Relaxed structures: P-6m2 NbN(10-12) on P-42m AgIn5Se8(001)

4 cells of NbN(10-12) on 2 of AgIn5Se8(001), with [1-210] along [010]; the film is strained by −0.9% and −1.5% in the plane and +0.6% along its normal. The learned potential PET-MAD placed the film on the substrate, for up to three pairs of terminations. DFT then relaxed up to 6 Å on each side of the interface, with the rest of the substrate held and the rest of the film rigid, and the same atoms of each slab alone.

The interface (4 Ag, 20 In, 40 N, 40 Nb and 32 Se atoms), relaxed in r2SCAN+rVV10:
136
Lattice="0 5.8092 0 -11.6184 0 0 0 0 48" pbc="T T F"
Ag -0.003 0.003 6.693
Se -7.252 1.457 6.83
Se -4.375 4.37 6.825
Se -1.731 1.735 6.889
Se -9.887 4.085 6.889
In -5.807 2.91 8.331
In -8.605 0.021 8.388
In -11.617 2.909 8.434
In -3.013 5.795 8.385
Se -10.284 1.287 10.063
Se -4.516 1.35 10.085
Se -7.105 4.465 10.087
Se -1.339 4.527 10.063
In -8.714 2.905 11.396
In -2.905 2.905 11.396
Se -7.115 1.306 12.703
Se -1.306 1.306 12.703
Se -10.313 4.504 12.703
Se -4.504 4.504 12.703
In -8.714 0 14.384
In -2.905 0 14.384
In -5.809 2.905 14.384
In 0 2.905 14.384
Se -10.017 1.601 15.899
Se -4.208 1.601 15.899
Se -7.41 4.208 15.899
Se -1.601 4.208 15.899
Ag -5.809 0 17.263
Ag 0 0 17.263
Se -7.41 1.601 18.626
Se -1.601 1.601 18.626
Se -10.017 4.208 18.626
Se -4.208 4.208 18.626
In -8.714 0 20.141
In -2.905 0 20.141
In -5.809 2.905 20.141
In 0 2.905 20.141
Se -10.313 1.306 21.823
Se -4.504 1.306 21.823
Se -7.115 4.504 21.823
Se -1.306 4.504 21.823
In -8.714 2.905 23.13
In -2.905 2.905 23.13
Se -1.361 1.212 24.325
Se -7.287 1.162 24.411
Se -4.698 3.987 24.605
Se -10.426 4.023 24.709
In -3.462 0.27 25.551
In -9.361 0.314 25.964
In -5.945 2.145 26.52
In -11.607 2.086 26.585
Se -1.057 5.04 27.187
Se -6.924 5.075 27.197
Ag -4.077 0.586 28.09
Se -9.402 3.383 28.386
Se -3.602 3.445 28.393
Nb -1.249 0.611 29.327
Nb -7.003 3.479 29.285
Nb -1.187 3.473 29.264
Nb -7.087 0.625 29.35
N -11.571 2.01 30.279
N -5.78 2.023 30.311
N -11.588 4.953 30.27
N -5.796 4.958 30.294
Nb -9.425 1.988 30.53
Nb -3.627 2.009 30.543
Nb -9.43 4.95 30.501
Nb -3.627 4.949 30.53
N -8.006 3.483 31.349
N -7.985 0.567 31.407
N -2.172 0.57 31.39
N -2.183 3.483 31.351
Nb -0.021 3.479 31.848
Nb -5.835 0.577 31.865
Nb -0.022 0.573 31.856
Nb -5.835 3.484 31.859
N -10.204 2.026 32.687
N -4.39 2.029 32.688
N -10.202 4.929 32.677
N -4.391 4.931 32.683
Nb -8.057 2.026 33.077
Nb -2.242 2.025 33.074
Nb -8.06 4.93 33.071
Nb -2.245 4.929 33.07
N -6.62 0.572 33.933
N -0.808 0.572 33.93
N -6.624 3.48 33.927
N -0.813 3.479 33.921
Nb -10.255 0.574 34.356
Nb -4.443 0.574 34.359
Nb -10.259 3.478 34.352
Nb -4.447 3.479 34.355
N -8.832 2.026 35.187
N -3.023 2.026 35.187
N -8.832 4.93 35.187
N -3.023 4.93 35.187
Nb -6.665 2.026 35.608
Nb -0.856 2.026 35.608
Nb -6.665 4.931 35.608
Nb -0.856 4.931 35.608
N -11.045 0.574 36.418
N -5.235 0.574 36.418
N -11.045 3.479 36.418
N -5.235 3.479 36.418
Nb -8.862 0.574 36.878
Nb -3.053 0.574 36.878
Nb -8.862 3.478 36.878
Nb -3.053 3.478 36.878
N -7.445 2.027 37.735
N -1.636 2.027 37.735
N -7.445 4.931 37.735
N -1.636 4.931 37.735
Nb -11.1 2.026 38.097
Nb -5.291 2.026 38.097
Nb -11.1 4.931 38.097
Nb -5.291 4.931 38.097
N -9.652 0.573 38.874
N -3.843 0.573 38.874
N -9.652 3.478 38.874
N -3.843 3.478 38.874
Nb -7.443 0.576 39.498
Nb -1.634 0.576 39.498
Nb -7.443 3.481 39.498
Nb -1.634 3.481 39.498
N -6.033 2.03 40.109
N -0.224 2.03 40.109
N -6.033 4.934 40.109
N -0.224 4.934 40.109
Nb -9.78 2.031 40.6
Nb -3.971 2.031 40.6
Nb -9.78 4.935 40.6
Nb -3.971 4.935 40.6
N -8.752 0.578 41.34
N -2.943 0.578 41.34
N -8.752 3.483 41.34
N -2.943 3.483 41.34

The strained slab of P-6m2 NbN(10-12) alone (40 N and 40 Nb atoms), relaxed in r2SCAN+rVV10:
80
Lattice="0 5.8092 0 -11.6184 0 0 0 0 25.6" pbc="T T F"
Nb -7.187 0.564 6.83
Nb -1.378 0.564 6.83
Nb -7.187 3.468 6.83
Nb -1.378 3.468 6.83
N -11.578 2.016 7.67
N -5.769 2.016 7.67
N -11.578 4.921 7.67
N -5.769 4.921 7.67
Nb -9.438 2.016 7.937
Nb -3.629 2.016 7.937
Nb -9.438 4.921 7.937
Nb -3.629 4.921 7.937
N -7.984 0.564 8.804
N -2.175 0.564 8.804
N -7.984 3.468 8.804
N -2.175 3.468 8.804
Nb -5.822 0.564 9.267
Nb -0.013 0.564 9.267
Nb -5.822 3.468 9.267
Nb -0.013 3.468 9.267
N -10.187 2.016 10.09
N -4.378 2.016 10.09
N -10.187 4.921 10.09
N -4.378 4.921 10.09
Nb -8.049 2.016 10.498
Nb -2.24 2.016 10.498
Nb -8.049 4.921 10.498
Nb -2.24 4.921 10.498
N -6.616 0.564 11.348
N -0.807 0.564 11.348
N -6.616 3.468 11.348
N -0.807 3.468 11.348
Nb -10.248 0.564 11.775
Nb -4.438 0.564 11.775
Nb -10.248 3.468 11.775
Nb -4.439 3.468 11.775
N -8.822 2.016 12.607
N -3.012 2.016 12.607
N -8.822 4.92 12.607
N -3.012 4.92 12.607
Nb -6.655 2.016 13.029
Nb -0.845 2.016 13.029
Nb -6.655 4.921 13.029
Nb -0.845 4.921 13.029
N -11.034 0.564 13.838
N -5.225 0.564 13.838
N -11.034 3.469 13.838
N -5.225 3.469 13.838
Nb -8.851 0.564 14.298
Nb -3.042 0.564 14.298
Nb -8.851 3.468 14.298
Nb -3.042 3.468 14.298
N -7.435 2.017 15.155
N -1.626 2.017 15.155
N -7.435 4.921 15.155
N -1.626 4.921 15.155
Nb -11.09 2.016 15.518
Nb -5.28 2.016 15.518
Nb -11.09 4.921 15.518
Nb -5.28 4.921 15.518
N -9.642 0.563 16.295
N -3.833 0.563 16.295
N -9.642 3.468 16.295
N -3.833 3.468 16.295
Nb -7.432 0.566 16.918
Nb -1.623 0.566 16.918
Nb -7.432 3.471 16.918
Nb -1.623 3.471 16.918
N -6.023 2.02 17.53
N -0.214 2.02 17.53
N -6.023 4.924 17.53
N -0.214 4.924 17.53
Nb -9.77 2.021 18.021
Nb -3.961 2.021 18.021
Nb -9.77 4.925 18.021
Nb -3.961 4.925 18.021
N -8.741 0.568 18.761
N -2.932 0.568 18.761
N -8.741 3.473 18.761
N -2.932 3.473 18.761

The interface (4 Ag, 20 In, 40 N, 40 Nb and 32 Se atoms), relaxed in r2SCAN+rVV10:
136
Lattice="0 5.8092 0 -11.6184 0 0 0 0 48" pbc="T T F"
Ag -0.003 0.003 6.838
Se -7.252 1.457 6.976
Se -1.731 1.735 7.035
Se -9.887 4.085 7.034
Se -4.375 4.37 6.97
In -8.605 0.021 8.533
In -5.807 2.91 8.477
In -3.013 5.795 8.53
In -11.617 2.909 8.579
Se -10.284 1.287 10.208
Se -4.516 1.35 10.23
Se -7.105 4.465 10.232
Se -1.339 4.527 10.208
In -8.714 2.905 11.542
In -2.905 2.905 11.542
Se -7.115 1.306 12.849
Se -1.306 1.306 12.849
Se -10.313 4.504 12.849
Se -4.504 4.504 12.849
In -8.714 0 14.53
In -2.905 0 14.53
In -5.809 2.905 14.53
In 0 2.905 14.53
Se -10.017 1.601 16.045
Se -4.208 1.601 16.045
Se -7.41 4.208 16.045
Se -1.601 4.208 16.045
Ag -5.809 0 17.408
Ag 0 0 17.408
Se -7.41 1.601 18.772
Se -1.601 1.601 18.772
Se -10.017 4.208 18.772
Se -4.208 4.208 18.772
In -8.714 0 20.287
In -2.905 0 20.287
In -5.809 2.905 20.287
In 0 2.905 20.287
Se -10.313 1.306 21.968
Se -4.504 1.306 21.968
Se -7.115 4.504 21.968
Se -1.306 4.504 21.968
In -8.714 2.905 23.275
In -2.905 2.905 23.275
Se -7.307 1.063 24.445
Se -1.298 1.261 24.386
Se -4.592 4.181 24.791
Se -10.334 4.021 25.055
In -3.029 0.231 25.903
In -9.529 0.495 25.966
In -5.348 1.95 26.036
Se -1.395 2.688 27.742
Se -7.368 5.529 27.743
Se -7.332 2.695 27.758
Se -1.168 5.536 27.76
In -10.272 2.541 27.853
Ag -4.781 5.778 28.094
N -9.772 1.214 29.647
N -9.792 4.024 29.601
N -3.864 1.222 29.703
N -3.895 4.127 29.673
Nb -1.924 1.179 29.908
Nb -1.969 4.121 29.92
Nb -7.778 1.175 29.964
Nb -7.78 4.093 29.981
N -6.449 2.643 30.939
N -0.672 2.638 30.919
N -6.451 5.549 30.94
N -0.658 5.548 30.919
Nb -4.293 2.652 31.142
Nb -10.079 5.536 31.078
Nb -10.078 2.632 31.154
Nb -4.26 5.559 31.189
N -8.66 4.09 32.046
N -8.658 1.184 32.058
N -2.865 1.194 32.1
N -2.868 4.096 32.084
Nb -6.508 1.19 32.505
Nb -0.7 1.187 32.492
Nb -6.511 4.097 32.506
Nb -0.7 4.095 32.489
N -10.881 2.641 33.33
N -5.067 2.644 33.335
N -10.879 5.545 33.319
N -5.069 5.548 33.339
Nb -8.737 2.64 33.729
Nb -2.925 2.643 33.735
Nb -8.742 5.545 33.721
Nb -2.922 5.549 33.742
N -7.299 1.187 34.584
N -1.484 1.191 34.585
N -7.299 4.096 34.585
N -1.483 4.094 34.585
Nb -10.94 1.19 34.998
Nb -5.13 1.19 34.998
Nb -10.94 4.095 34.998
Nb -5.13 4.095 34.998
N -9.504 2.642 35.836
N -3.695 2.642 35.836
N -9.504 5.547 35.836
N -3.695 5.547 35.836
Nb -7.344 2.642 36.256
Nb -1.534 2.642 36.256
Nb -7.344 5.546 36.256
Nb -1.534 5.546 36.256
N -5.906 1.19 37.08
N -0.097 1.19 37.08
N -5.906 4.095 37.08
N -0.097 4.095 37.08
Nb -9.537 1.189 37.533
Nb -3.728 1.189 37.533
Nb -9.537 4.094 37.533
Nb -3.728 4.094 37.533
N -8.121 2.642 38.37
N -2.312 2.642 38.37
N -8.121 5.547 38.37
N -2.312 5.547 38.37
Nb -5.94 2.642 38.763
Nb -0.131 2.642 38.763
Nb -5.94 5.547 38.763
Nb -0.131 5.547 38.763
N -10.31 1.191 39.585
N -4.5 1.191 39.585
N -10.31 4.095 39.585
N -4.5 4.095 39.585
Nb -8.132 1.191 40.114
Nb -2.322 1.191 40.114
Nb -8.132 4.096 40.114
Nb -2.322 4.096 40.114
N -6.732 2.644 40.77
N -0.923 2.644 40.77
N -6.732 5.548 40.77
N -0.923 5.548 40.77
Nb -10.567 2.647 41.234
Nb -4.758 2.647 41.234
Nb -10.567 5.552 41.234
Nb -4.758 5.552 41.234

The strained slab of P-6m2 NbN(10-12) alone (40 N and 40 Nb atoms), relaxed in r2SCAN+rVV10:
80
Lattice="0 5.8092 0 -11.6184 0 0 0 0 25.6" pbc="T T F"
N -9.623 1.206 7.004
N -3.814 1.206 7.004
N -9.623 4.111 7.004
N -3.814 4.111 7.004
Nb -7.776 1.206 7.32
Nb -1.967 1.206 7.32
Nb -7.776 4.111 7.32
Nb -1.967 4.111 7.32
N -6.404 2.659 8.285
N -0.595 2.659 8.285
N -6.404 5.563 8.285
N -0.595 5.563 8.285
Nb -10.066 2.659 8.483
Nb -4.257 2.659 8.483
Nb -10.066 5.563 8.483
Nb -4.257 5.563 8.483
N -8.615 1.206 9.406
N -2.805 1.206 9.406
N -8.615 4.111 9.406
N -2.805 4.111 9.406
Nb -6.445 1.206 9.842
Nb -0.636 1.206 9.842
Nb -6.445 4.111 9.842
Nb -0.636 4.111 9.842
N -10.814 2.659 10.671
N -5.005 2.659 10.671
N -10.814 5.563 10.671
N -5.005 5.563 10.671
Nb -8.673 2.659 11.07
Nb -2.864 2.659 11.07
Nb -8.673 5.563 11.07
Nb -2.864 5.563 11.07
N -7.234 1.206 11.93
N -1.425 1.206 11.93
N -7.234 4.111 11.93
N -1.425 4.111 11.93
Nb -10.877 1.206 12.341
Nb -5.068 1.206 12.341
Nb -10.877 4.111 12.341
Nb -5.068 4.111 12.341
N -9.441 2.658 13.179
N -3.632 2.658 13.179
N -9.441 5.563 13.179
N -3.632 5.563 13.179
Nb -7.281 2.658 13.6
Nb -1.472 2.658 13.6
Nb -7.281 5.563 13.6
Nb -1.472 5.563 13.6
N -5.844 1.207 14.423
N -0.034 1.207 14.423
N -5.844 4.111 14.423
N -0.034 4.111 14.423
Nb -9.474 1.206 14.876
Nb -3.665 1.206 14.876
Nb -9.474 4.111 14.876
Nb -3.665 4.111 14.876
N -8.059 2.659 15.713
N -2.249 2.659 15.713
N -8.059 5.563 15.713
N -2.249 5.563 15.713
Nb -5.878 2.659 16.106
Nb -0.069 2.659 16.106
Nb -5.878 5.563 16.106
Nb -0.069 5.563 16.106
N -10.247 1.207 16.928
N -4.438 1.207 16.928
N -10.247 4.112 16.928
N -4.438 4.112 16.928
Nb -8.069 1.208 17.457
Nb -2.26 1.208 17.457
Nb -8.069 4.112 17.457
Nb -2.26 4.112 17.457
N -6.67 2.66 18.113
N -0.86 2.66 18.113
N -6.67 5.565 18.113
N -0.86 5.565 18.113
Nb -10.505 2.664 18.577
Nb -4.696 2.664 18.577
Nb -10.505 5.568 18.577
Nb -4.696 5.568 18.577
